Relaxed structures: Ta3Sc on amorphous HfO2

The learned potential PET-MAD made the oxide and the electrode by melting and quenching. DFT then relaxed the atoms toward forces of 0.1 eV/Å.

A periodic stack of oxide and electrode (Hf42O84Sc15Ta46), relaxed in r2SCAN:
187
Lattice="10.5 0 0 0 10.5 0 0 0 25.6985" pbc="T T T"
O 9.857 0.176 0.107
O 6.944 0.78 0.052
O 6.221 4.867 0.054
O 4.222 3.424 0.265
O 1.652 5.774 0.46
Hf 3.069 1.751 0.619
O 8.252 3.405 0.702
O 4.094 6.046 0.672
Hf 6.326 2.721 0.79
O 4.284 8.505 0.889
O 9.769 5.479 1.03
Hf 5.478 10.173 0.977
Hf 5.874 7.034 1.246
O 1.582 8.366 1.165
O 9.536 8.37 1.342
O 7.04 8.912 1.302
O 2.218 0.244 1.689
Hf 10.094 3.504 1.665
O 4.827 1.383 1.803
O 7.596 6.149 1.948
Hf 0.195 10.123 1.905
Hf 0.455 6.729 2.054
O 2.58 2.995 2.225
Hf 3.809 4.737 2.199
O 10.168 1.589 2.34
O 5.687 3.864 2.455
O 7.166 1.312 2.77
Hf 2.958 9.068 2.865
O 2.399 6.784 2.958
Hf 8.121 8.125 2.977
O 5.022 9.527 3
O 0.534 4.734 3.076
O 5.071 6.197 3.158
O 9.286 9.927 3.445
O 8.696 3.609 3.471
Hf 7.078 4.894 3.504
O 1.158 9.346 3.649
O 9.899 7.292 3.725
O 3.337 0.36 4.127
Hf 5.657 0.855 4.076
Hf 8.783 1.38 4.069
Hf 2.7 2.261 4.181
O 3.193 4.468 4.303
Hf 5.564 7.862 4.338
O 7.096 9.277 4.409
O 7.353 6.685 4.47
O 0.713 2.238 4.695
O 4.684 2.502 4.691
O 3.51 8.241 4.817
Hf 10.29 4.043 4.9
Hf 2.386 6.351 4.976
Hf 10.349 8.934 5.183
O 7.188 1.651 5.302
O 6.529 4.492 5.439
O 0.961 7.406 5.876
O 9.25 0.065 5.976
Hf 4.641 4.139 6.031
O 5.403 10.417 5.979
O 1.2 4.903 6.082
O 8.95 4.951 6.079
O 2.652 1.631 6.232
Hf 3.34 10.166 6.321
O 5.94 7.691 6.418
O 1.263 9.875 6.401
O 3.633 5.946 6.496
Hf 7.303 9.418 6.545
O 8.794 7.83 6.62
Sc 0.566 1.357 6.691
Sc 7.818 3.045 6.697
Hf 7.34 6.156 6.713
Sc 10.294 6.222 7.103
Ta 5.735 1.025 7.899
Ta 3.396 2.389 8.042
Ta 2.26 4.737 7.976
Sc 4.542 7.119 8.009
Ta 8.867 0.274 8.402
Sc 1.202 9.098 8.444
Ta 5.657 4.132 8.843
Ta 8.915 7.979 9.064
Ta 3.88 9.831 9.339
Ta 8.238 5.11 9.396
Ta 1.621 1.359 9.688
Ta 7.643 2.297 9.713
Ta 0.068 3.586 9.842
Ta 1.003 6.221 9.769
Ta 6.675 9.856 9.816
Ta 6.408 6.92 10.432
Ta 4.862 1.672 10.535
Sc 3.285 4.288 10.678
Ta 9.797 0.545 10.835
Ta 3.371 7.448 11.08
Ta 0.554 8.42 11.355
Ta 6.249 4.131 11.591
Ta 9.31 6.077 11.636
Ta 2.484 0 11.78
Ta 8.211 8.834 11.922
Ta 9.007 3.294 12.1
Sc 5.207 9.281 12.451
Ta 1.075 2.623 12.577
Ta 1.514 5.745 12.638
Sc 7.085 1.127 12.77
Ta 4.027 2.546 12.948
Ta 6.963 6.598 13.154
Ta 10.249 10.481 13.357
Ta 2.311 8.55 13.725
Ta 4.347 5.531 13.784
Ta 9.921 7.575 13.954
Ta 7.328 3.814 14.236
Ta 2.378 0.869 14.443
Ta 9.924 4.933 14.71
Ta 7.672 9.074 14.722
Ta 2.281 3.768 15.068
Ta 4.867 7.791 15.132
Ta 5.081 0.015 15.216
Ta 10.127 2.213 15.269
Ta 4.969 2.821 15.361
Ta 1.878 6.516 15.435
Ta 7.461 1.124 15.814
Ta 7.346 6.343 15.812
Ta 0.349 9.676 15.757
Ta 9.882 7.072 16.724
Sc 4.46 5.407 16.783
Ta 1.928 1.564 16.917
Sc 2.947 9.145 16.879
Sc 7.846 3.606 17.082
Sc 0.822 4.448 17.534
Sc 6.498 8.997 17.509
Sc 5.074 1.352 17.878
Sc 9.482 0.775 17.999
O 10.249 6.188 18.582
O 2.995 0.898 18.852
O 7.732 4.037 19.027
Hf 7.911 6.108 19.107
O 7.496 8.133 19.122
O 5.448 10.016 19.391
Hf 1.328 2.098 19.578
O 1.499 4.136 19.71
O 5.094 2.326 19.775
O 9.913 1.677 19.926
O 6.242 5.793 20.15
Hf 6.203 3.839 20.424
Hf 0.703 5.998 20.439
Hf 4.141 0.617 20.54
Hf 6.911 9.162 20.721
O 9.204 5.668 20.833
O 8.929 9.937 20.839
O 2.829 6.061 21.058
O 2.565 2.064 21.279
O 0.742 7.741 21.42
O 3.026 9.559 21.479
O 6.757 0.551 21.648
Hf 8.693 1.337 21.578
O 7.669 3.142 21.591
Hf 2.793 4.058 21.685
O 5.361 8.213 21.799
O 4.808 4.069 22.02
O 7.981 7.934 22.02
O 0.779 4.744 22.196
Hf 3.361 7.627 22.256
Hf 9.918 8.877 22.304
Hf 9.001 4.506 22.414
O 4.479 0.939 22.595
O 9.829 2.627 22.809
O 0.634 0 22.906
Hf 2.816 0.102 23.329
O 7.282 5.332 23.336
Hf 6.554 7.323 23.298
O 8.529 0.509 23.545
O 4.697 6.468 23.633
Hf 6.201 0.771 23.696
O 2.886 4.015 23.716
O 2.05 6.649 23.77
O 3.138 8.811 24.006
Hf 4.951 4.408 24.141
O 9.552 8.341 24.149
O 9.673 5.213 24.164
O 6.499 9.272 24.204
Hf 10.412 1.397 24.316
O 6.129 2.717 24.306
Hf 1.161 4.94 24.395
O 1.924 1.317 24.668
O 4.344 0.504 25.096
O 7.314 7.209 25.252
Hf 8.358 9.301 25.35
O 0.458 3.138 25.529
Hf 8.161 5.38 25.534
Hf 2.812 7.403 25.543

A periodic stack of oxide and electrode (Hf42O84Sc15Ta46), relaxed in r2SCAN:
187
Lattice="10.5 0 0 0 10.5 0 0 0 25.7169" pbc="T T T"
Hf 0.881 3.878 0.121
Hf 1.269 0.18 0.209
O 9.566 7.314 0.21
O 7.015 5.438 0.447
O 7.428 9.23 0.396
Hf 4.809 5.478 0.573
Hf 1.098 7.043 0.675
O 3.21 7.064 0.693
O 9.818 10.163 0.697
O 5.406 1.118 1.036
Hf 3.885 2.591 1.018
Hf 7.992 3.639 0.989
Hf 7.561 7.319 0.957
O 1.97 3.005 1.659
O 0.559 5.396 1.74
O 2.504 9.773 1.665
O 9.814 3.012 1.816
O 5.665 7.047 1.932
Hf 4.141 8.56 1.857
O 7.593 1.927 2.06
O 4.403 4.337 2.175
Hf 9.249 0.708 2.439
O 0.847 0.891 2.518
O 0.773 7.857 2.559
O 8.341 7.15 2.802
O 7.54 4.561 2.889
O 4.099 1.931 3.018
Hf 6.053 1.044 3.075
O 5.011 9.806 3.077
O 7.674 10.138 3.083
Hf 0.793 2.935 3.308
Hf 1.496 9.633 3.459
Hf 10.251 6.431 3.614
O 3.248 8.044 3.704
Hf 6.683 6.274 3.925
O 10.037 9.784 3.955
Hf 4.223 3.617 4.106
O 9.353 1.91 4.21
O 2.326 4.239 4.221
O 10.083 4.45 4.27
O 6.183 2.781 4.42
O 4.837 5.573 4.493
Hf 8.134 3.554 4.583
Hf 8.243 9.065 4.739
O 6.392 8.069 4.773
O 2.679 10.308 4.923
O 1.167 6.498 5.028
O 6.11 0.337 5.066
Hf 3.138 6.511 5.14
Hf 4.572 9.445 5.088
O 9.148 7.305 5.187
O 1.138 2.159 5.283
O 7.522 5.268 5.441
Sc 1.072 4.339 5.966
O 4.055 2.809 6.081
Hf 9.856 1.347 6.246
O 4.06 7.851 6.254
O 8.497 10.252 6.282
O 7.859 2.463 6.435
Hf 5.843 1.832 6.483
O 4.373 0.218 6.774
Hf 2.486 1.17 6.765
O 0.705 0.091 7.045
Sc 8.712 6.149 6.971
Sc 3.69 4.1 7.947
Sc 5.215 7.414 7.909
Sc 7.849 9.731 8.141
Ta 8.186 2.963 8.496
Ta 0.72 3.136 8.478
Ta 1.632 6.386 8.593
Ta 4.999 0 8.747
Ta 0.448 10.209 9.112
Ta 6.935 5.524 9.478
Ta 9.046 7.725 9.509
Ta 5.561 2.475 9.732
Ta 9.809 5.106 9.745
Ta 2.587 1.44 9.771
Ta 3.015 8.954 9.92
Ta 3.983 6.399 10.336
Ta 1.997 4.371 10.511
Ta 6.107 8.388 10.579
Ta 7.473 0.719 10.673
Ta 10.347 2.087 10.767
Ta 1.016 7.235 11.1
Ta 7.926 3.572 11.297
Ta 4.515 0.317 11.481
Ta 5.064 4.299 11.669
Ta 9.336 9.445 11.658
Sc 8.416 6.574 11.963
Sc 1.56 10.315 12.263
Sc 2.606 2.57 12.703
Ta 3.675 8.334 12.743
Ta 10.485 4.518 12.852
Ta 2.763 5.523 12.879
Ta 6.124 2.08 12.961
Ta 6.637 9.542 12.986
Ta 8.927 1.545 13.142
Ta 5.668 6.557 13.248
Ta 7.449 4.438 13.915
Ta 0.791 7.326 13.856
Ta 4.24 0.52 14.257
Ta 10.138 9.865 14.415
Ta 4.443 3.911 14.6
Sc 8.236 7.627 14.704
Ta 1.655 1.499 15.231
Ta 7.522 0.212 15.261
Ta 3.467 6.616 15.26
Ta 5.419 8.566 15.331
Ta 2.435 9.289 15.319
Ta 1.481 4.542 15.407
Ta 9.398 5.3 15.665
Ta 9.593 2.609 15.77
Ta 6.667 2.775 15.885
Ta 6.162 5.847 16.093
Ta 0.91 7.211 16.645
Ta 0.023 0.288 17.012
Sc 4.866 0.756 17.126
Sc 3.875 4.067 17.458
Sc 8.355 8.527 17.567
Ta 7.989 1.087 17.798
Sc 3.912 7.843 17.903
Sc 7.605 4.257 18.201
Sc 0.19 3.842 18.317
O 1.893 7.604 18.539
O 1.147 0.28 18.725
O 4.053 1.803 18.829
O 3.659 5.176 19.214
Hf 0.507 8.969 19.4
O 8.926 8.134 19.489
O 9.114 3.984 19.67
O 1.343 2.964 19.791
Hf 1.906 6.009 19.845
O 7.855 1.382 19.865
O 6.298 3.879 19.855
O 4.651 7.869 19.934
Hf 2.386 1.24 19.968
Hf 5.381 5.863 20.011
Hf 5.807 1.778 20.119
Hf 8.086 9.89 20.43
O 2.323 9.596 20.693
O 6.036 10.264 20.653
O 7.379 5.952 20.869
O 0.737 7.413 20.884
O 10.103 9.759 21.159
O 4.06 1.114 21.32
Hf 7.965 3.947 21.327
Hf 9.155 7.048 21.31
Hf 4.373 9.395 21.326
O 2.053 4.997 21.612
Hf 0.681 3.493 21.701
O 7.604 8.349 21.773
O 1.619 1.616 21.887
O 4.885 5.824 21.879
O 6.634 2.501 21.955
O 9.736 5.127 22.144
O 9.38 2.601 22.335
Hf 1.133 8.979 22.485
Hf 6.543 6.822 22.77
O 5.156 8.51 22.949
O 2.434 7.307 23.012
O 4.111 3.489 23.145
O 9.991 7.797 23.21
O 2.967 9.919 23.172
Hf 3.15 1.657 23.252
O 7.268 4.757 23.307
Hf 2.872 5.205 23.471
O 1.549 3.478 23.619
Hf 6.009 3.146 23.757
O 7.963 0 23.923
O 5.166 1.204 23.885
O 0.089 10.363 23.874
Hf 9.29 1.592 24.015
Hf 9.184 5.923 24.046
Hf 3.637 8.224 24.339
O 4.63 6.32 24.388
O 7.643 7.337 24.468
O 0.973 5.766 24.742
Hf 9.114 9.036 24.704
O 7.574 2.225 25.029
Hf 6.224 0.17 25.225
O 9.353 4.21 25.239
O 1.569 8.753 25.156
O 2.83 1.392 25.295
O 0.232 1.938 25.347
O 3.043 4.41 25.554
O 5.438 3.57 25.696
O 4.783 9.237 25.708

A periodic stack of oxide and electrode (Hf42O84Sc15Ta46), relaxed in r2SCAN:
187
Lattice="10.5 0 0 0 10.5 0 0 0 25.8637" pbc="T T T"
Hf 0.235 1.707 0.04
Hf 8.462 9.347 0.132
Hf 5.349 1.79 0.156
Hf 5.373 6.798 0.304
O 1.739 0.423 0.456
O 6.7 8.63 0.824
O 4.271 0.151 0.873
O 1.27 5.58 1.048
O 9.54 7.793 0.96
O 1.598 8.17 1.076
O 6.797 0.919 1.301
O 1.865 2.998 1.299
O 3.908 5.404 1.437
O 6.813 5.754 1.357
O 4.128 8.057 1.446
O 9.207 4.917 1.633
O 9.257 10.141 1.791
O 10.055 2.285 1.857
O 4.385 2.549 1.892
Hf 2.677 1.076 2.268
Hf 2.625 6.825 2.28
Hf 0.42 4.152 2.4
Hf 5.767 9.732 2.381
Hf 8.302 1.456 2.657
Hf 10.229 8.496 2.73
O 7.407 3.213 2.925
O 1.245 10.099 2.951
Hf 4.24 4.062 3.161
Hf 7.833 5.167 3.23
O 4.127 0.059 3.395
O 2.298 4.79 3.438
O 0.961 7.048 3.485
O 8.757 7.162 3.549
O 5.711 5.288 3.642
O 7.31 10.467 3.594
O 5.633 8.467 3.959
O 2.006 1.838 4.057
O 9.711 4.341 4.087
O 3.43 7.152 4.073
O 9.393 1.395 4.52
Hf 0.869 0.127 4.837
O 9.777 9.261 4.772
O 4.359 3.028 4.889
Hf 5.262 6.781 5.025
Hf 1.901 6.059 5.184
Hf 4.264 9.804 5.332
O 7.332 6.082 5.458
O 2.289 9.513 5.511
Hf 8 0.036 5.641
O 6.025 0.426 5.643
Hf 8.897 7.427 5.568
Hf 9.882 3.021 5.801
O 1.253 4.149 5.85
O 3.765 5.575 5.871
Hf 2.661 2.664 5.999
O 7.798 3.294 6.058
O 0.216 6.778 6.097
Hf 5.91 2.358 6.275
O 0.93 1.58 6.38
O 3.747 0.969 6.524
O 4.897 8.217 6.474
O 7.72 8.756 6.475
O 5.546 4.282 7.185
Sc 7.426 4.968 7.356
Sc 3.887 5.355 7.878
Ta 8.231 2.125 8.045
Sc 6.263 8.289 8.034
Ta 0.528 6.276 8.052
Sc 0.392 1.085 8.374
Ta 4.016 0.902 8.596
Ta 5.613 3.042 8.92
Ta 2.812 7.818 9.12
Ta 9.761 3.999 9.337
Ta 6.706 0.388 9.534
Ta 8.846 6.446 9.81
Sc 2.725 3.257 9.87
Ta 0.34 8.434 9.912
Ta 5.136 6.684 10.342
Ta 2.247 0.214 10.57
Ta 1.331 5.72 10.632
Ta 4.742 9.408 10.628
Ta 6.845 4.553 10.686
Ta 8.044 2.208 10.967
Ta 9.258 10.352 11.017
Ta 7.429 8.38 11.08
Ta 0.353 2.24 11.241
Ta 4.894 1.883 11.411
Ta 2.563 7.771 11.996
Ta 9.509 4.444 12.294
Ta 10.111 7.354 12.381
Ta 6.576 0.085 12.711
Sc 4.394 4.79 12.695
Ta 7.387 6.135 12.823
Ta 2.448 2.377 12.867
Ta 0.87 10.169 12.858
Ta 5.372 7.85 13.001
Ta 3.633 10.043 13.265
Ta 6.967 3.21 13.382
Ta 1.503 5.435 13.424
Sc 9.184 1.27 13.556
Ta 8.372 8.837 14.303
Ta 4.805 1.849 14.352
Ta 0.467 3.126 14.723
Ta 1.017 8.152 14.685
Ta 9.463 5.839 14.848
Ta 3.662 6.79 14.937
Ta 2.264 0.818 15.251
Ta 3.037 3.787 15.355
Ta 7.188 0.891 15.501
Ta 6.755 6.761 15.459
Ta 5.324 9.311 15.501
Ta 8.558 3.261 15.858
Ta 5.85 4.046 15.907
Sc 10.126 0.068 16.186
Ta 1.405 5.769 16.319
Ta 9.935 7.801 16.952
Sc 2.678 8.827 17.021
Sc 4.617 1.143 17.338
Sc 1.081 2.585 17.574
Sc 4.901 6.503 17.614
Sc 7.245 9.047 17.573
Sc 8.278 5.429 17.747
Ta 3.783 3.885 17.906
Sc 8.106 2.263 18.745
O 0.005 7.838 18.899
O 2.747 8.959 19.104
O 0.9 1.379 19.241
Hf 0.82 9.691 19.422
O 4.378 0.742 19.476
O 6.647 8.783 19.668
O 7.218 0.883 19.846
O 8.698 5.573 19.843
O 4.19 3.389 19.912
O 6.915 3.486 19.959
O 4.851 6.976 19.956
Hf 4.542 9.222 20.034
Hf 2.697 1.93 20.156
Hf 6.952 6.834 20.169
O 9.395 2.779 20.255
Hf 3.582 5.39 20.43
O 9.653 10.273 20.439
O 1.677 5.753 20.602
Hf 10.461 6.689 20.564
Hf 5.703 2 20.754
O 1.871 0.161 21.033
Hf 7.803 9.829 21.217
O 8.565 7.792 21.261
Hf 8.269 4.089 21.374
O 0.803 8.291 21.422
Hf 10.377 1.427 21.471
O 5.786 10.44 21.564
O 1.563 2.715 21.739
O 3.811 8.845 21.948
O 4.001 1.826 21.962
O 6.896 5.738 21.962
O 4.358 4.858 22.18
O 9.727 5.616 22.258
O 8.489 0.707 22.497
O 6.644 2.915 22.474
Hf 1.932 9.352 22.631
O 9.509 2.9 22.715
O 6.973 8.634 23.034
O 0.924 0.621 23.304
Hf 8.255 6.99 23.261
Hf 2.631 1.859 23.383
Hf 5.263 9.665 23.389
Hf 5.788 4.672 23.475
Hf 10.387 4.385 23.807
Hf 7.965 2.057 23.965
O 3.37 10.484 24.014
O 6.197 0.731 24.416
O 1.516 5.551 24.425
O 9.359 8.32 24.39
O 1.709 8.388 24.416
O 1.307 3.009 24.604
O 6.819 6.256 24.641
O 4.633 8.311 24.817
O 3.844 2.761 24.864
O 4.433 5.389 24.92
O 9.454 5.882 24.864
O 9.063 0.715 25.227
O 6.599 3.326 25.278
O 9.35 3.257 25.28
Hf 0.479 7.159 25.464
Hf 2.733 4.422 25.671
Hf 7.994 4.814 25.834
Hf 3.042 9.252 25.81
